Relaxed structures: Pm-3m HoRh(110) on Fm-3m KCl(100)

6 cells of HoRh(110) on 5 of KCl(100), with [001] along [01-3]; the film is strained by +3.4% and −2.5% in the plane and −0.2% along its normal. The learned potential PET-MAD placed the film on the substrate, for up to three pairs of terminations. DFT then relaxed up to 6 Å on each side of the interface, with the rest of the substrate held and the rest of the film rigid, and the same atoms of each slab alone.

The strained slab of Pm-3m HoRh(110) alone (30 Ho and 30 Rh atoms), relaxed in r2SCAN+rVV10:
60
Lattice="4.4126 8.8252 0 -8.8252 4.4126 0 0 0 23.04" pbc="T T F"
Ho -0.985 1.867 6.77
Ho -5.397 4.073 6.77
Ho 0.486 4.808 6.77
Ho -3.926 7.014 6.77
Ho 1.957 7.75 6.77
Ho -2.455 9.956 6.77
Rh -2.454 4.439 6.961
Rh -6.866 6.645 6.961
Rh -0.983 7.381 6.961
Rh -5.395 9.587 6.961
Rh 0.488 10.322 6.961
Rh -3.924 12.529 6.961
Rh -0.249 3.336 9.093
Rh -4.662 5.543 9.093
Rh 1.222 6.278 9.093
Rh -3.191 8.484 9.093
Rh 2.692 9.22 9.093
Rh -1.72 11.426 9.093
Ho -3.191 2.969 9.153
Ho -7.603 5.175 9.153
Ho -1.72 5.911 9.153
Ho -6.132 8.117 9.153
Ho -0.249 8.852 9.153
Ho -4.662 11.059 9.153
Ho -0.984 1.866 11.518
Ho -5.397 4.072 11.518
Rh -2.455 4.44 11.518
Ho 0.486 4.808 11.518
Rh -6.868 6.646 11.518
Ho -3.926 7.014 11.518
Rh -0.984 7.381 11.518
Ho 1.957 7.749 11.518
Rh -5.397 9.588 11.518
Ho -2.455 9.956 11.518
Rh 0.486 10.323 11.518
Rh -3.926 12.53 11.518
Ho -3.19 2.97 13.924
Ho -7.603 5.177 13.924
Ho -1.719 5.912 13.924
Ho -6.132 8.118 13.924
Ho -0.249 8.854 13.924
Ho -4.661 11.06 13.924
Rh -0.249 3.336 14.006
Rh -4.661 5.542 14.006
Rh 1.222 6.278 14.006
Rh -3.19 8.484 14.006
Rh 2.693 9.219 14.006
Rh -1.719 11.426 14.006
Rh -2.454 4.439 16.156
Rh -6.867 6.646 16.156
Rh -0.983 7.381 16.156
Rh -5.396 9.588 16.156
Rh 0.487 10.323 16.156
Rh -3.925 12.529 16.156
Ho -0.987 1.868 16.372
Ho -5.399 4.074 16.372
Ho 0.484 4.81 16.372
Ho -3.929 7.016 16.372
Ho 1.955 7.752 16.372
Ho -2.458 9.958 16.372
